Triclinic Li2MgGeSe3S from first principles

Li2MgGeSe3S was derived from Li2MgGeS4 (I-4; itself a constructed crystal) by replacing 75% of the S by Se in an ordered pattern.

We optimised the atoms and lattice with plane-wave r2SCAN in our DFT code. For comparison we relaxed it with the hybrid HSE06 (VASP) and PBEsol (our DFT code).

Computing times, on virtual CPUs of a shared AMD EPYC server
Method | k-points | One run
r2SCAN (our DFT code) | 6×6×6 | 3.2 min on 1 CPU
PBEsol (our DFT code) | 6×6×6 | 1.9 min on 1 CPU
r2SCAN+SOC (our DFT code) | 6×6×6 | 3 min on 4 CPUs
HSE06 (VASP) | 3×3×3 | not given
One run is the wall time to compute the 8-atom cell from scratch, at fixed geometry with those k-points, plus any analysis of its bands, orbitals and charges, which differs between methods. Semilocal runs correct the energies, forces and stresses of HSE06 (VASP) for a coarse k-mesh, and a single run's time leaves them out.

The formation energy's elemental references include the S8 molecule. The HSE06 k-mesh is coarse, which can put its gap about 0.05 eV off.

The crystal is triclinic (P1). Its primitive cell in extended XYZ format, in Å:
8
Lattice="-2.9428 2.9501 5.4887 2.8922 -2.9271 5.4499 2.9491 2.9334 -5.4766" pbc="T T T"
Li 2.831 2.887 5.53
Li 2.97 -0.037 2.654
Mg 0.028 0.061 5.5
Se -1.412 1.615 4.067
Se 4.324 1.37 -1.432
Se 1.308 1.59 1.373
S 1.557 1.366 6.901
Ge -0.038 2.987 2.725

Property | Method and value
Band gap (eV) | r2SCAN gives 2.64, HSE06 gives 3.29, PBEsol gives 2.15
Formation energy (eV/atom) | r2SCAN gives −1.096, HSE06 gives −1.061, PBEsol gives −0.926
Volume per atom (Å³) | r2SCAN gives 23.50, HSE06 gives 23.47, PBEsol gives 23.15
Mean static permittivity | r2SCAN gives 7.2, PBEsol gives 7.8
Bulk modulus (GPa) | PBEsol gives 36
Harmonic-mean hole mass (m_e) | PBEsol gives 0.57

In r2SCAN the gap is nearly direct; the valence edge is mainly Se p; the conduction edge is mainly Se p and Ge s. Local-orbital PBEsol in the program CP2K has no result, as its relaxation didn't settle in 14 steps.

At 0 K, r2SCAN finds no imaginary vibration at the zone centre.